Relaxed structures: Fm-3m Rb2O(111) on Fm-3m RbF(100)

5 cells of Rb2O(111) on 6 of RbF(100), with [1-21] along [011]; the film is strained by +0.0% and −3.8% in the plane and +3.1% along its normal. The learned potential PET-MAD placed the film on the substrate, for up to three pairs of terminations. DFT then relaxed up to 6 Å on each side of the interface, with the rest of the substrate held and the rest of the film rigid, and the same atoms of each slab alone.

The interface (42 F, 25 O and 92 Rb atoms), relaxed in r2SCAN+rVV10:
159
Lattice="-7.9028 0 0 -3.9514 -11.8542 0 0 0 51.2" pbc="T T F"
Rb -7.903 -7.902 6.637
Rb -3.951 -7.902 6.637
Rb -7.903 -3.951 6.637
Rb -3.951 -3.951 6.637
Rb -3.951 0.001 6.637
Rb 0 0.001 6.637
F -9.879 -9.879 6.69
F -5.927 -9.879 6.69
F -5.927 -5.928 6.69
F -1.976 -5.928 6.69
F -5.927 -1.976 6.69
F -1.976 -1.976 6.69
F -7.902 -11.85 9.411
F -3.951 -11.85 9.411
Rb -9.869 -9.87 9.442
Rb -5.917 -9.87 9.442
F -7.902 -7.898 9.411
F -3.951 -7.898 9.411
Rb -9.869 -5.919 9.442
Rb -5.917 -5.919 9.442
F -7.902 -3.947 9.411
F -3.951 -3.947 9.411
Rb -5.917 -1.967 9.442
Rb -1.966 -1.967 9.442
F -9.879 -9.879 12.237
F -5.927 -9.879 12.237
Rb -7.903 -7.903 12.237
Rb -3.951 -7.903 12.237
F -5.927 -5.927 12.237
F -1.976 -5.927 12.237
Rb -7.903 -3.951 12.237
Rb -3.951 -3.951 12.237
F -5.927 -1.976 12.237
F -1.976 -1.976 12.237
Rb -3.951 0 12.237
Rb 0 0 12.237
Rb -9.879 -9.879 15.031
Rb -5.927 -9.879 15.031
F -7.903 -7.903 15.031
F -3.951 -7.903 15.031
Rb -5.927 -5.927 15.031
Rb -1.976 -5.927 15.031
F -7.903 -3.951 15.031
F -3.951 -3.951 15.031
Rb -5.927 -1.976 15.031
Rb -1.976 -1.976 15.031
F -3.951 0 15.031
F 0 0 15.031
F -9.879 -9.879 17.825
F -5.927 -9.879 17.825
Rb -7.903 -7.903 17.825
Rb -3.951 -7.903 17.825
F -5.927 -5.927 17.825
F -1.976 -5.927 17.825
Rb -7.903 -3.951 17.825
Rb -3.951 -3.951 17.825
F -5.927 -1.976 17.825
F -1.976 -1.976 17.825
Rb -3.951 0 17.825
Rb 0 0 17.825
F -7.89 -11.849 20.616
Rb -9.903 -9.878 20.629
Rb -5.893 -9.878 20.603
F -7.89 -7.906 20.616
F -3.955 -7.891 20.649
Rb -5.909 -5.919 20.629
Rb -1.958 -1.983 20.628
F -0.004 -0.011 20.649
Rb -1.984 -5.933 20.655
F -7.898 -3.964 20.659
F -3.947 -3.937 20.66
Rb -5.935 -1.968 20.656
Rb -7.856 -11.808 23.35
F -5.907 -9.877 23.349
Rb -7.856 -7.947 23.35
F -9.881 -9.877 23.351
F -9.867 -5.984 23.427
F -5.916 -5.897 23.39
F -1.965 -2.004 23.39
F -5.916 -1.917 23.427
Rb -3.97 -7.889 23.548
Rb -7.896 -4.004 23.476
Rb -3.944 -3.896 23.478
Rb -0.019 -0.011 23.547
Rb -5.705 -9.877 26.184
Rb -9.622 -7.367 26.191
Rb -5.702 -5.244 26.193
Rb -1.748 -2.658 26.194
Rb -5.671 -0.535 26.189
O -4.31 -7.503 27.136
O -0.358 -0.397 27.137
O -8.226 -9.876 27.31
O -8.265 -5.125 27.258
O -4.313 -2.775 27.257
Rb -10.871 -9.878 28.124
Rb -3.014 -5.09 28.227
Rb -6.964 -2.81 28.229
Rb -6.957 -7.533 28.261
Rb -3.006 -0.367 28.259
Rb -8.234 -9.877 30.22
Rb -4.246 -7.522 30.175
Rb -8.222 -5.142 30.21
Rb -4.27 -2.757 30.21
Rb -0.295 -0.378 30.175
O -10.839 -9.877 31.192
O -6.888 -7.507 31.192
O -2.937 -5.136 31.192
O -6.888 -2.765 31.192
O -2.937 -0.394 31.192
Rb -5.574 -9.877 32.189
Rb -9.526 -7.506 32.189
Rb -5.574 -5.136 32.189
Rb -1.623 -2.765 32.189
Rb -5.574 -0.394 32.189
Rb -10.835 -9.876 34.18
Rb -6.883 -7.505 34.18
Rb -2.932 -5.134 34.18
Rb -6.883 -2.764 34.18
Rb -2.932 -0.393 34.18
O -5.571 -9.877 35.185
O -9.522 -7.507 35.185
O -5.571 -5.136 35.185
O -1.619 -2.765 35.185
O -5.571 -0.394 35.185
Rb -8.209 -9.877 36.182
Rb -4.257 -7.506 36.182
Rb -8.209 -5.136 36.182
Rb -4.257 -2.765 36.182
Rb -0.306 -0.394 36.182
Rb -5.566 -9.876 38.172
Rb -9.518 -7.505 38.172
Rb -5.566 -5.134 38.172
Rb -1.615 -2.764 38.172
Rb -5.566 -0.393 38.172
O -8.205 -9.877 39.178
O -4.254 -7.507 39.178
O -8.205 -5.136 39.178
O -4.254 -2.765 39.178
O -0.302 -0.394 39.178
Rb -10.822 -9.877 40.198
Rb -6.87 -7.506 40.198
Rb -2.919 -5.135 40.198
Rb -6.87 -2.764 40.198
Rb -2.919 -0.394 40.198
Rb -8.132 -9.876 42.208
Rb -4.181 -7.505 42.208
Rb -8.132 -5.134 42.208
Rb -4.181 -2.763 42.208
Rb -0.229 -0.392 42.208
O -10.787 -9.875 43.185
O -6.835 -7.504 43.185
O -2.884 -5.133 43.185
O -6.835 -2.762 43.185
O -2.884 -0.391 43.185
Rb -5.473 -9.882 44.392
Rb -9.424 -7.511 44.392
Rb -5.473 -5.14 44.392
Rb -1.521 -2.769 44.392
Rb -5.473 -0.398 44.392

The strained slab of Fm-3m Rb2O(111) alone (25 O and 50 Rb atoms), relaxed in r2SCAN+rVV10:
75
Lattice="-7.9028 0 0 -3.9514 -11.8542 0 0 0 32" pbc="T T F"
Rb -5.666 -9.871 6.887
Rb -9.619 -7.502 6.888
Rb -5.664 -5.129 6.888
Rb -1.714 -2.759 6.886
Rb -5.668 -0.388 6.885
O -8.264 -9.873 8.016
O -4.311 -7.502 8.018
O -8.262 -5.13 8.017
O -4.312 -2.759 8.016
O -0.361 -0.389 8.015
Rb -10.904 -9.874 9.006
Rb -6.954 -7.501 9.004
Rb -3.001 -5.129 9.006
Rb -6.954 -2.759 9.005
Rb -3.003 -0.39 9.003
Rb -8.212 -9.872 11
Rb -4.263 -7.501 10.999
Rb -8.213 -5.13 11.001
Rb -4.263 -2.759 11.001
Rb -0.312 -0.388 11
O -10.835 -9.871 12.009
O -6.883 -7.5 12.009
O -2.932 -5.129 12.009
O -6.883 -2.758 12.009
O -2.932 -0.388 12.009
Rb -5.569 -9.871 13.006
Rb -9.521 -7.5 13.006
Rb -5.569 -5.129 13.006
Rb -1.618 -2.758 13.006
Rb -5.569 -0.387 13.006
Rb -10.83 -9.87 14.996
Rb -6.878 -7.499 14.996
Rb -2.927 -5.128 14.996
Rb -6.878 -2.757 14.996
Rb -2.927 -0.386 14.996
O -5.566 -9.871 16.002
O -9.517 -7.5 16.002
O -5.566 -5.129 16.002
O -1.615 -2.758 16.002
O -5.566 -0.388 16.002
Rb -8.204 -9.871 16.998
Rb -4.252 -7.5 16.998
Rb -8.204 -5.129 16.998
Rb -4.252 -2.758 16.998
Rb -0.301 -0.387 16.998
Rb -5.561 -9.87 18.989
Rb -9.513 -7.499 18.989
Rb -5.561 -5.128 18.989
Rb -1.61 -2.757 18.989
Rb -5.561 -0.386 18.989
O -8.2 -9.871 19.994
O -4.249 -7.5 19.994
O -8.2 -5.129 19.994
O -4.249 -2.758 19.994
O -0.297 -0.388 19.994
Rb -10.817 -9.871 21.014
Rb -6.865 -7.5 21.014
Rb -2.914 -5.129 21.014
Rb -6.865 -2.758 21.014
Rb -2.914 -0.387 21.014
Rb -8.127 -9.869 23.024
Rb -4.176 -7.498 23.024
Rb -8.127 -5.127 23.024
Rb -4.176 -2.757 23.024
Rb -0.225 -0.386 23.024
O -10.782 -9.868 24.002
O -6.831 -7.497 24.002
O -2.879 -5.126 24.002
O -6.831 -2.756 24.002
O -2.879 -0.385 24.002
Rb -5.468 -9.875 25.209
Rb -9.419 -7.505 25.209
Rb -5.468 -5.134 25.209
Rb -1.516 -2.763 25.209
Rb -5.468 -0.392 25.209
